Relaxed structures from a DFT study of In on P's site at the P core of the perfect 60° dislocation in InP (F-43m)

They can include metastable forms and reference structures, such as a clean host or a free molecule. Learned potentials proposed many of the starting structures, and made any amorphous part.

Carriers that the clean core traps (288 In and 288 P atoms, charge +2, net moment 2 μB), relaxed in r2SCAN:
576
Lattice="19.6787 -20.5315 -0.9592 23.5939 20.5315 0.4259 0 0 16.707" pbc="T T T"
P 25.758 -0.47 -0.333
P 23.933 -3.845 -0.053
In 19.055 -2.972 -0.06
P 16.703 -3.869 0.046
In 26.346 -2.987 -0.047
P 21.712 -7.253 0.128
P 29.089 -7.184 0.146
In 24.119 -6.406 0.097
P 31.574 -3.564 0.098
P 21.517 -17.531 0.205
In 23.967 -16.65 0.197
P 24.136 -14.087 0.223
In 26.578 -13.252 0.233
P 26.642 -10.668 0.197
In 21.778 -9.814 0.202
In 29.074 -9.793 0.227
In 16.91 -6.417 0.209
In 31.517 -6.218 0.199
P 11.46 -0.683 0.219
In 16.808 -16.685 0.266
P 16.953 -14.131 0.334
In 19.343 -13.24 0.26
P 19.38 -10.682 0.261
In 14.628 -9.876 0.388
P 14.563 -7.344 0.389
In 12.071 -3.138 0.431
In 34.203 -2.888 0.411
P 12.244 -10.72 0.532
In 9.819 -6.644 0.639
P 42.152 -0.466 0.578
In 37.474 0.436 0.614
P 35.002 -0.413 0.694
P 7.404 -7.34 0.759
P 9.805 -4.147 0.799
P 38.004 2.956 0.767
In 5.33 -2.938 0.911
In 33.449 4.061 0.94
In 35.857 7.293 0.887
P 33.44 6.567 1
P 6.017 -0.446 1.114
In 8.504 0.412 1.101
In 1.329 0.468 1.096
P 31.092 3.179 1.069
In 31.011 10.671 1.101
P 9.206 2.899 1.191
In 28.658 7.346 1.174
P 28.614 9.872 1.204
In 11.783 3.633 1.298
P 11.771 6.268 1.274
P 26.309 6.421 1.305
In 14.19 7.227 1.332
P 14.207 9.836 1.266
P 21.483 9.815 1.344
In 16.646 10.681 1.331
In 23.881 10.692 1.306
P 23.943 13.249 1.342
P 16.724 13.262 1.331
In 26.334 14.147 1.291
In 26.448 3.877 1.361
P 19.117 6.396 1.391
In 21.524 7.255 1.374
In 19.171 14.097 1.368
P 19.402 16.658 1.434
P 26.527 16.7 1.383
In 21.858 17.548 1.434
P 16.862 2.967 1.464
P 24.106 2.959 1.476
In 19.276 3.836 1.485
P 14.928 -0.53 1.554
P 22.157 -0.461 1.734
P 29.319 -0.418 1.722
In 17.291 0.422 1.653
In 24.525 0.428 1.72
P 20.28 -3.847 2.047
In 22.666 -2.987 2.009
In 31.423 0.857 2.03
P 27.678 -3.8 2.077
In 15.515 -3.002 2.128
In 30.12 -2.891 2.125
P 25.374 -7.242 2.197
In 20.491 -6.4 2.21
In 27.796 -6.376 2.217
P 17.939 -17.572 2.345
In 20.352 -16.656 2.299
P 20.523 -14.098 2.343
In 22.936 -13.227 2.311
P 22.991 -10.663 2.291
P 30.276 -10.716 2.328
In 25.411 -9.815 2.277
P 18.11 -7.272 2.296
P 32.728 -7.156 2.311
In 15.808 -13.246 2.433
In 18.19 -9.824 2.352
P 15.812 -10.707 2.468
In 13.372 -6.541 2.49
In 35.202 -6.384 2.456
P 13.249 -4.015 2.48
P 35.391 -3.807 2.506
In 11.045 -9.929 2.637
In 37.908 -2.99 2.566
P 11.012 -7.416 2.71
P 38.571 -0.485 2.694
In 41.021 0.431 2.67
In 34.052 0.68 2.825
In 6.265 -6.466 2.863
In 8.728 -3.235 2.903
In 36.95 3.916 2.869
P 6.333 -3.925 2.983
P 34.558 3.162 3.007
P 37.014 6.444 2.961
In 32.256 7.365 3.104
P 9.439 -0.756 3.226
P 2.457 -0.427 3.185
In 4.915 0.477 3.21
P 5.475 3 3.245
In 29.916 4.044 3.169
P 29.866 6.552 3.249
P 32.214 9.879 3.174
In 7.978 3.804 3.275
P 8.103 6.383 3.287
In 10.561 7.203 3.345
In 27.437 10.716 3.305
In 13.003 10.756 3.339
P 13.14 2.915 3.436
P 15.457 6.396 3.438
In 25.113 7.278 3.398
P 17.863 9.821 3.425
P 25.061 9.827 3.388
In 20.285 10.673 3.434
P 27.465 13.255 3.366
In 22.777 14.114 3.44
In 13.687 0.416 3.55
P 27.644 3.009 3.455
In 15.588 3.825 3.525
P 22.733 6.396 3.466
In 17.886 7.251 3.471
P 20.361 13.236 3.453
P 23.007 16.671 3.516
In 25.424 17.59 3.489
P 20.517 2.97 3.592
In 22.9 3.843 3.552
P 18.545 -0.453 3.781
P 25.756 -0.47 3.843
In 20.924 0.431 3.791
In 28.075 0.499 3.772
P 11.47 -0.852 3.909
P 23.931 -3.845 4.123
In 19.066 -2.971 4.12
In 26.344 -2.987 4.129
P 16.721 -3.879 4.223
P 21.712 -7.253 4.304
P 29.09 -7.185 4.322
In 24.118 -6.406 4.274
P 31.575 -3.564 4.275
P 21.514 -17.53 4.382
In 16.809 -16.686 4.443
In 23.963 -16.647 4.374
P 24.135 -14.084 4.399
In 19.344 -13.239 4.437
In 26.578 -13.249 4.408
P 19.379 -10.681 4.437
P 26.642 -10.667 4.373
In 21.778 -9.814 4.378
In 29.075 -9.795 4.403
In 16.912 -6.426 4.386
In 31.517 -6.218 4.375
P 16.953 -14.133 4.51
In 14.628 -9.872 4.569
P 14.56 -7.339 4.574
In 12.042 -3.255 4.59
In 34.205 -2.889 4.588
P 12.245 -10.72 4.708
In 9.809 -6.657 4.816
P 42.143 -0.466 4.754
In 37.478 0.435 4.79
P 7.394 -7.347 4.935
P 35.006 -0.414 4.871
P 38.004 2.956 4.944
P 9.753 -4.158 4.976
In 5.351 -2.938 5.099
In 33.449 4.062 5.117
In 35.858 7.293 5.064
P 31.091 3.181 5.245
P 33.44 6.568 5.177
P 6.068 -0.445 5.295
In 1.314 0.471 5.27
In 31.007 10.665 5.279
In 8.576 0.401 5.356
P 9.222 2.902 5.369
In 28.657 7.344 5.351
P 14.207 9.839 5.443
P 28.61 9.869 5.381
In 11.794 3.662 5.507
In 26.448 3.876 5.538
P 11.772 6.283 5.454
P 26.308 6.419 5.482
In 14.195 7.231 5.513
P 21.484 9.815 5.521
In 16.647 10.682 5.508
In 23.882 10.692 5.484
P 16.724 13.263 5.508
P 23.947 13.25 5.52
In 19.171 14.097 5.544
In 26.338 14.149 5.47
P 16.861 2.967 5.642
P 19.117 6.395 5.568
In 21.523 7.255 5.551
P 19.399 16.659 5.61
P 26.542 16.702 5.564
In 21.854 17.548 5.609
P 14.905 -0.534 5.714
P 24.106 2.959 5.653
In 19.276 3.834 5.662
In 17.274 0.42 5.822
P 22.16 -0.462 5.913
P 29.318 -0.418 5.899
In 24.528 0.428 5.898
P 20.282 -3.847 6.228
In 22.668 -2.987 6.188
In 31.424 0.857 6.2
P 27.678 -3.801 6.253
In 15.506 -3.015 6.281
In 30.12 -2.891 6.301
P 25.374 -7.242 6.374
In 20.492 -6.4 6.387
In 27.796 -6.377 6.393
P 17.938 -17.572 6.523
In 20.352 -16.656 6.477
P 20.523 -14.099 6.52
In 22.936 -13.227 6.489
P 22.991 -10.663 6.468
P 30.276 -10.712 6.506
In 18.191 -9.823 6.53
In 25.412 -9.815 6.455
P 18.111 -7.272 6.476
P 32.729 -7.154 6.488
In 15.808 -13.249 6.608
P 15.814 -10.71 6.643
In 35.202 -6.383 6.634
In 13.366 -6.52 6.673
P 13.231 -3.989 6.673
P 35.392 -3.806 6.684
In 37.909 -2.99 6.744
In 11.047 -9.927 6.813
P 11.012 -7.414 6.885
P 38.571 -0.485 6.873
In 41.022 0.431 6.852
In 6.275 -6.454 7.043
In 34.051 0.679 6.999
In 36.95 3.916 7.045
In 8.761 -3.188 7.106
P 37.014 6.443 7.137
P 6.366 -3.912 7.169
P 34.558 3.161 7.183
P 2.452 -0.428 7.35
In 29.917 4.044 7.347
In 32.257 7.366 7.281
In 4.907 0.477 7.371
P 5.476 3 7.418
In 7.978 3.811 7.449
P 29.866 6.552 7.426
P 32.216 9.88 7.351
P 9.569 -0.751 7.454
P 8.103 6.388 7.461
In 10.561 7.208 7.529
In 27.44 10.72 7.483
In 13.004 10.757 7.517
P 27.473 13.26 7.545
P 13.147 2.865 7.605
P 27.645 3.01 7.632
P 15.455 6.386 7.616
P 22.734 6.396 7.642
In 17.883 7.247 7.647
In 25.113 7.279 7.575
P 17.861 9.818 7.601
P 25.063 9.829 7.565
In 20.283 10.671 7.61
P 20.36 13.235 7.629
In 22.775 14.113 7.615
In 13.613 0.309 7.72
In 15.572 3.809 7.701
In 22.9 3.843 7.729
P 23.003 16.671 7.689
In 25.418 17.59 7.659
P 20.517 2.97 7.769
In 28.077 0.5 7.949
P 18.535 -0.452 7.952
P 25.758 -0.47 8.02
In 20.919 0.429 7.965
P 23.934 -3.845 8.301
In 19.054 -2.972 8.294
In 26.346 -2.987 8.306
P 16.703 -3.869 8.399
P 21.712 -7.253 8.482
P 29.089 -7.184 8.499
In 24.119 -6.406 8.451
P 31.574 -3.564 8.452
P 21.517 -17.531 8.559
In 16.808 -16.685 8.62
In 23.967 -16.65 8.55
P 24.136 -14.087 8.576
In 26.578 -13.252 8.587
In 19.343 -13.24 8.614
P 19.38 -10.682 8.614
P 26.642 -10.668 8.551
In 21.778 -9.814 8.555
In 29.074 -9.793 8.581
In 16.91 -6.417 8.562
In 31.517 -6.218 8.552
P 11.46 -0.681 8.575
P 16.953 -14.132 8.687
In 14.628 -9.875 8.742
P 14.562 -7.342 8.743
In 12.071 -3.136 8.784
In 34.203 -2.888 8.764
P 12.244 -10.719 8.885
P 42.152 -0.466 8.932
In 9.818 -6.644 8.992
P 35.002 -0.413 9.048
In 37.474 0.436 8.967
P 7.403 -7.34 9.112
P 38.004 2.956 9.121
P 9.805 -4.147 9.152
In 35.857 7.293 9.24
In 5.33 -2.939 9.265
In 33.449 4.061 9.294
In 1.329 0.468 9.449
P 31.092 3.18 9.422
P 33.44 6.567 9.353
P 6.016 -0.447 9.467
In 8.503 0.412 9.452
P 9.205 2.899 9.544
In 28.658 7.346 9.527
In 31.011 10.671 9.455
P 11.771 6.267 9.627
P 14.207 9.836 9.62
P 28.614 9.872 9.558
In 26.333 14.147 9.644
In 11.783 3.632 9.651
In 26.448 3.877 9.714
P 19.117 6.396 9.745
P 26.309 6.421 9.659
In 14.19 7.227 9.685
In 21.524 7.255 9.728
P 21.483 9.815 9.698
In 16.646 10.681 9.684
In 23.881 10.692 9.66
P 23.943 13.249 9.696
P 16.724 13.262 9.684
In 19.171 14.097 9.721
P 26.527 16.7 9.737
P 16.862 2.967 9.818
P 24.106 2.959 9.829
In 19.276 3.836 9.839
P 19.402 16.658 9.787
In 21.858 17.548 9.788
P 14.928 -0.529 9.908
In 17.291 0.422 10.007
P 22.157 -0.461 10.088
P 29.319 -0.418 10.076
In 24.525 0.428 10.073
P 20.28 -3.847 10.4
P 27.678 -3.8 10.431
In 22.666 -2.987 10.363
In 31.423 0.857 10.383
In 15.516 -3.001 10.482
In 30.12 -2.891 10.479
P 22.991 -10.663 10.645
In 25.411 -9.815 10.631
P 18.11 -7.272 10.649
P 25.374 -7.242 10.551
In 20.491 -6.4 10.563
In 27.796 -6.376 10.57
P 17.939 -17.572 10.698
In 20.352 -16.656 10.652
P 20.523 -14.098 10.696
In 22.936 -13.227 10.664
P 30.276 -10.716 10.682
In 18.19 -9.824 10.706
P 32.728 -7.156 10.664
In 15.808 -13.246 10.786
P 15.812 -10.706 10.821
In 13.371 -6.54 10.844
In 35.202 -6.384 10.81
P 13.249 -4.013 10.833
P 35.391 -3.807 10.859
In 37.908 -2.99 10.919
In 11.046 -9.929 10.99
P 38.571 -0.485 11.047
In 41.021 0.431 11.024
P 11.012 -7.416 11.063
In 6.266 -6.466 11.217
In 34.052 0.68 11.179
In 36.95 3.917 11.223
P 6.333 -3.925 11.336
In 8.729 -3.235 11.256
P 37.014 6.444 11.314
P 34.558 3.162 11.36
P 2.457 -0.427 11.539
In 29.916 4.044 11.522
In 32.256 7.365 11.457
P 32.214 9.879 11.528
P 9.441 -0.756 11.577
In 4.915 0.477 11.564
P 5.475 3 11.599
In 7.978 3.803 11.628
P 8.103 6.383 11.64
P 29.866 6.552 11.602
In 10.561 7.203 11.698
P 25.061 9.827 11.742
In 27.437 10.716 11.659
In 13.003 10.756 11.693
P 27.465 13.255 11.72
P 13.14 2.914 11.79
P 27.644 3.009 11.808
P 15.457 6.396 11.792
P 22.733 6.396 11.819
In 17.886 7.251 11.824
In 25.113 7.278 11.751
P 17.863 9.821 11.778
In 20.285 10.673 11.787
P 20.361 13.236 11.807
In 22.777 14.114 11.793
In 25.424 17.59 11.842
In 13.687 0.416 11.905
P 20.517 2.97 11.945
In 15.588 3.825 11.878
In 22.9 3.843 11.906
P 23.007 16.671 11.869
P 18.545 -0.453 12.135
In 20.924 0.431 12.145
In 28.075 0.499 12.125
P 25.756 -0.47 12.196
P 11.469 -0.85 12.27
P 23.931 -3.845 12.477
In 19.066 -2.971 12.473
In 26.344 -2.987 12.483
In 24.118 -6.406 12.627
P 16.721 -3.878 12.577
P 31.575 -3.564 12.629
P 21.514 -17.53 12.735
In 23.963 -16.646 12.727
P 26.642 -10.667 12.727
In 21.778 -9.814 12.732
P 21.712 -7.253 12.658
P 29.09 -7.185 12.676
In 16.912 -6.426 12.739
In 31.517 -6.218 12.729
In 16.809 -16.686 12.796
P 24.135 -14.084 12.753
In 19.344 -13.239 12.791
In 26.578 -13.25 12.762
P 19.379 -10.681 12.791
In 29.075 -9.795 12.756
P 16.953 -14.133 12.863
In 14.627 -9.871 12.922
P 14.56 -7.338 12.928
In 12.042 -3.256 12.945
In 34.205 -2.889 12.941
P 12.245 -10.719 13.062
P 42.142 -0.466 13.108
In 37.478 0.435 13.144
In 9.809 -6.658 13.17
P 35.006 -0.414 13.225
P 7.394 -7.347 13.288
P 9.753 -4.159 13.329
P 38.004 2.956 13.298
In 35.858 7.294 13.418
In 5.351 -2.938 13.453
In 33.449 4.062 13.47
P 33.44 6.568 13.53
P 6.068 -0.444 13.649
In 1.313 0.471 13.624
P 31.091 3.181 13.598
In 31.007 10.665 13.632
In 8.576 0.4 13.708
P 9.222 2.901 13.723
In 28.657 7.344 13.705
P 28.61 9.869 13.735
P 11.772 6.283 13.807
P 26.308 6.419 13.836
P 14.207 9.839 13.797
In 23.882 10.693 13.837
In 26.338 14.149 13.823
In 11.794 3.662 13.86
In 26.448 3.876 13.891
P 19.117 6.395 13.922
In 14.195 7.231 13.867
In 21.523 7.255 13.905
P 21.484 9.815 13.875
In 16.647 10.682 13.862
P 16.724 13.263 13.861
P 23.947 13.25 13.874
In 19.17 14.097 13.898
P 26.542 16.703 13.918
P 16.861 2.967 13.996
P 24.106 2.959 14.006
In 19.276 3.834 14.016
P 19.399 16.659 13.963
In 21.854 17.548 13.963
P 14.906 -0.534 14.069
In 17.274 0.42 14.176
P 22.16 -0.462 14.266
P 29.318 -0.418 14.252
In 24.528 0.428 14.252
In 22.668 -2.987 14.542
P 20.282 -3.847 14.582
P 27.678 -3.801 14.607
In 15.506 -3.015 14.635
In 31.424 0.856 14.554
P 25.374 -7.242 14.728
In 20.492 -6.401 14.74
In 27.796 -6.377 14.746
In 30.12 -2.891 14.655
In 20.352 -16.656 14.83
In 22.936 -13.227 14.842
P 22.991 -10.663 14.822
In 25.412 -9.815 14.808
P 18.111 -7.272 14.829
P 32.729 -7.154 14.841
P 17.938 -17.572 14.876
P 20.523 -14.099 14.874
P 30.276 -10.712 14.86
In 18.191 -9.823 14.884
In 15.808 -13.249 14.962
P 15.814 -10.71 14.997
In 13.366 -6.52 15.027
In 35.202 -6.383 14.988
P 13.232 -3.989 15.028
P 35.392 -3.806 15.037
In 37.909 -2.99 15.098
In 11.047 -9.927 15.167
P 11.013 -7.413 15.239
P 38.571 -0.485 15.226
In 41.022 0.431 15.205
In 6.275 -6.454 15.396
In 34.051 0.679 15.353
In 36.95 3.916 15.399
P 6.366 -3.912 15.522
In 8.762 -3.189 15.459
P 34.558 3.161 15.536
P 37.014 6.443 15.491
In 32.257 7.366 15.635
P 2.452 -0.427 15.703
In 4.907 0.477 15.725
In 29.917 4.044 15.7
P 32.216 9.88 15.704
P 9.567 -0.751 15.808
P 5.476 3 15.771
In 7.978 3.81 15.803
P 8.103 6.388 15.815
P 29.866 6.552 15.779
In 27.44 10.72 15.836
In 10.561 7.208 15.882
In 25.113 7.279 15.928
P 25.063 9.829 15.919
In 13.004 10.757 15.87
P 27.473 13.261 15.898
P 13.147 2.865 15.959
P 27.645 3.01 15.985
P 15.455 6.386 15.969
P 22.734 6.396 15.996
In 17.882 7.247 16.001
P 17.861 9.818 15.955
In 20.283 10.671 15.964
P 20.36 13.235 15.983
In 22.774 14.113 15.969
P 23.003 16.671 16.043
In 25.418 17.59 16.012
In 13.614 0.311 16.075
P 20.517 2.97 16.122
In 15.572 3.809 16.054
In 22.9 3.843 16.083
P 18.536 -0.453 16.305
In 20.919 0.429 16.318
In 28.077 0.5 16.303
